Relaxed structures: P63/mmc Ti2InN(0001) on R-3m Bi2Se3(0001)

7 cells of Ti2InN(0001) on 4 of Bi2Se3(0001), with [1-540] along [1-210]; the film is strained by +2.3% and +2.3% in the plane and −1.4% along its normal. The learned potential PET-MAD placed the film on the substrate, for up to three pairs of terminations. DFT then relaxed up to 6 Å on each side of the interface, with the rest of the substrate held and the rest of the film rigid, and the same atoms of each slab alone.

The interface (24 Bi, 14 In, 14 N, 36 Se and 28 Ti atoms), relaxed in r2SCAN+rVV10:
116
Lattice="8.2951 0 0 -4.1476 7.1838 0 0 0 53.76" pbc="T T F"
Se 0.008 0.007 6.811
Se 4.156 0.007 6.811
Se -2.066 3.599 6.811
Se 2.082 3.599 6.811
Bi 2.08 1.204 8.35
Bi 6.228 1.204 8.35
Bi 0.006 4.795 8.35
Bi 4.154 4.795 8.35
Se 0.005 2.398 10.286
Se 4.153 2.398 10.286
Se -2.069 5.99 10.286
Se 2.079 5.99 10.286
Bi 0 0 12.205
Bi 4.148 0 12.205
Bi -2.074 3.592 12.205
Bi 2.074 3.592 12.205
Se 2.074 1.197 13.764
Se 6.221 1.197 13.764
Se 0 4.789 13.764
Se 4.148 4.789 13.764
Se 0 2.395 16.51
Se 4.148 2.395 16.51
Se -2.074 5.986 16.51
Se 2.074 5.986 16.51
Bi 0 0 18.069
Bi 4.148 0 18.069
Bi -2.074 3.592 18.069
Bi 2.074 3.592 18.069
Se 2.074 1.197 20.005
Se 6.221 1.197 20.005
Se 0 4.789 20.005
Se 4.148 4.789 20.005
Bi 0 2.395 21.94
Bi 4.148 2.395 21.94
Bi -2.074 5.986 21.94
Bi 2.074 5.986 21.94
Se 0 0 23.499
Se 4.148 0 23.499
Se -2.074 3.592 23.499
Se 2.074 3.592 23.499
Se 2.074 1.197 26.246
Se 6.221 1.197 26.246
Se 0 4.789 26.246
Se 4.148 4.789 26.246
Bi 0 2.395 27.804
Bi 4.148 2.395 27.804
Bi -2.074 5.986 27.804
Bi 2.074 5.986 27.804
Se 2.064 3.584 29.58
Se -0.001 7.141 29.729
Se -4.121 7.177 29.733
Se 6.215 3.599 29.765
Bi 6.229 1.169 30.906
Bi 2.771 1.726 32.894
Bi 0.435 3.729 32.892
Bi 3.377 4.75 32.904
Se -0.139 0.639 33.643
Se -1.962 5.789 33.636
Se 5.761 2.748 33.696
Se 0.979 6.791 33.655
Ti 1.594 0.293 35.424
Ti 4.591 1.35 35.433
Ti -0.75 2.351 35.43
Ti 2.199 3.394 35.399
Ti 5.168 4.423 35.447
Ti -0.197 5.458 35.422
Ti 2.766 6.481 35.419
N 6.346 0.992 36.526
N 1.023 2.027 36.511
N 3.954 3.045 36.515
N -1.366 4.073 36.539
N 1.607 5.084 36.505
N 4.569 6.139 36.529
N -0.767 7.138 36.533
Ti -0.18 0.656 37.592
Ti 2.784 1.662 37.573
Ti 5.737 2.698 37.595
Ti 0.411 3.727 37.579
Ti 3.385 4.763 37.573
Ti -1.956 5.779 37.602
Ti 1.008 6.794 37.588
In 1.601 0.299 39.953
In 4.564 1.325 39.953
In -0.769 2.351 39.953
In 2.193 3.377 39.953
In 5.156 4.404 39.953
In -0.177 5.43 39.953
In 2.786 6.456 39.953
Ti -0.179 0.634 42.291
Ti 2.783 1.66 42.291
Ti 5.746 2.687 42.291
Ti 0.413 3.713 42.291
Ti 3.376 4.739 42.291
Ti -1.957 5.765 42.291
Ti 1.006 6.792 42.291
N 6.338 0.976 43.356
N 1.005 2.002 43.356
N 3.968 3.028 43.356
N -1.365 4.054 43.356
N 1.598 5.081 43.356
N 4.56 6.107 43.356
N -0.772 7.133 43.356
Ti 1.599 0.289 44.427
Ti 4.561 1.316 44.427
Ti -0.771 2.342 44.427
Ti 2.191 3.368 44.427
Ti 5.154 4.394 44.427
Ti -0.179 5.421 44.427
Ti 2.784 6.447 44.427
In -0.172 0.618 46.862
In 2.791 1.644 46.862
In 5.753 2.67 46.862
In 0.421 3.696 46.862
In 3.383 4.723 46.862
In -1.949 5.749 46.862
In 1.013 6.775 46.862

The strained slab of P63/mmc Ti2InN(0001) alone (14 In, 14 N and 28 Ti atoms), relaxed in r2SCAN+rVV10:
56
Lattice="8.2951 0 0 -4.1476 7.1838 0 0 0 25.6" pbc="T T F"
Ti 1.622 0.255 7.061
Ti 4.585 1.281 7.061
Ti -0.748 2.307 7.061
Ti 2.215 3.333 7.061
Ti 5.178 4.36 7.061
Ti -0.155 5.386 7.061
Ti 2.807 6.412 7.061
N 6.367 0.932 8.124
N 1.035 1.958 8.124
N 3.997 2.984 8.124
N -1.335 4.011 8.124
N 1.627 5.037 8.124
N 4.59 6.063 8.124
N -0.743 7.089 8.124
Ti -0.147 0.588 9.205
Ti 2.816 1.614 9.205
Ti 5.778 2.64 9.205
Ti 0.446 3.666 9.205
Ti 3.408 4.692 9.205
Ti -1.924 5.719 9.205
Ti 1.038 6.745 9.205
In 1.626 0.253 11.574
In 4.589 1.279 11.574
In -0.744 2.305 11.574
In 2.219 3.332 11.574
In 5.181 4.358 11.574
In -0.151 5.384 11.574
In 2.811 6.41 11.574
Ti -0.154 0.588 13.913
Ti 2.808 1.615 13.913
Ti 5.771 2.641 13.913
Ti 0.438 3.667 13.913
Ti 3.401 4.693 13.913
Ti -1.932 5.72 13.913
Ti 1.031 6.746 13.913
N 6.363 0.93 14.978
N 1.03 1.956 14.978
N 3.993 2.982 14.978
N -1.34 4.009 14.978
N 1.623 5.035 14.978
N 4.585 6.061 14.978
N -0.747 7.087 14.978
Ti 1.624 0.243 16.049
Ti 4.587 1.27 16.049
Ti -0.746 2.296 16.049
Ti 2.217 3.322 16.049
Ti 5.179 4.348 16.049
Ti -0.153 5.375 16.049
Ti 2.809 6.401 16.049
In -0.147 0.572 18.483
In 2.816 1.598 18.483
In 5.779 2.624 18.483
In 0.446 3.651 18.483
In 3.409 4.677 18.483
In -1.924 5.703 18.483
In 1.038 6.729 18.483
